Relaxed crystal structures

Ag3InF6 (P21/c), relaxed in r2SCAN:
{"group": "P2_1/c", "cell": {"a": 5.763, "b": 6.275, "c": 9.576, "beta": 121.2}, "sites": [["Ag", "2a", 0, 0, 0], ["Ag", "4e", 0.2041, 0.073, 0.7456], ["In", "2d", 0.5, 0, 0.5], ["F", "4e", 0.1542, 0.1689, 0.4501], ["F", "4e", 0.2565, 0.729, 0.4146], ["F", "4e", 0.4105, 0.075, 0.2652]]}

In2TeSe2 (I41md), relaxed in r2SCAN:
{"group": "I4_1md", "cell": {"a": 7.787, "c": 11.639}, "sites": [["In", "8b", 0, 0.2293, 0], ["Te", "4a", 0, 0, 0.5997], ["Se", "8b", 0, 0.2494, 0.2234]]}

In2TeSe2 (Cc), relaxed in r2SCAN:
{"group": "Cc", "cell": {"a": 7.387, "b": 12.809, "c": 7.205, "beta": 109.16}, "sites": [["In", "4a", 0.0148, 0.0835, 0.0015], ["In", "4a", 0, 0.75, 0], ["Te", "4a", 0.403, 0.0761, 0.1647], ["Se", "4a", 0.3568, 0.4197, 0.1136], ["Se", "4a", 0.3819, 0.7572, 0.1116]]}

MgIn14SnO24 (P-1), relaxed in r2SCAN:
{"group": "P-1", "cell": {"a": 8.744, "b": 8.749, "c": 8.758, "alpha": 109.39, "beta": 109.43, "gamma": 109.36}, "sites": [["Sn", "1h", 0.5, 0.5, 0.5], ["Mg", "1d", 0.5, 0, 0], ["In", "1c", 0, 0.5, 0], ["In", "1b", 0, 0, 0.5], ["In", "2i", 0.2503, 0.7178, 0.468], ["In", "2i", 0.4661, 0.2506, 0.7203], ["In", "2i", 0.7132, 0.4592, 0.2461], ["In", "2i", 0.7481, 0.7893, 0.0332], ["In", "2i", 0.0402, 0.753, 0.7874], ["In", "2i", 0.7844, 0.0331, 0.753], ["O", "2i", 0.5399, 0.7626, 0.5451], ["O", "2i", 0.5473, 0.5408, 0.7635], ["O", "2i", 0.7645, 0.5482, 0.5415], ["O", "2i", 0.7224, 0.9946, 0.9542], ["O", "2i", 0.9533, 0.7271, 0.9928], ["O", "2i", 0.9933, 0.9544, 0.7267], ["O", "2i", 0.7709, 0.7236, 0.2634], ["O", "2i", 0.2677, 0.7739, 0.7274], ["O", "2i", 0.7259, 0.2644, 0.7695], ["O", "2i", 0.9655, 0.5083, 0.238], ["O", "2i", 0.2384, 0.9667, 0.5066], ["O", "2i", 0.5074, 0.2337, 0.9644]]}
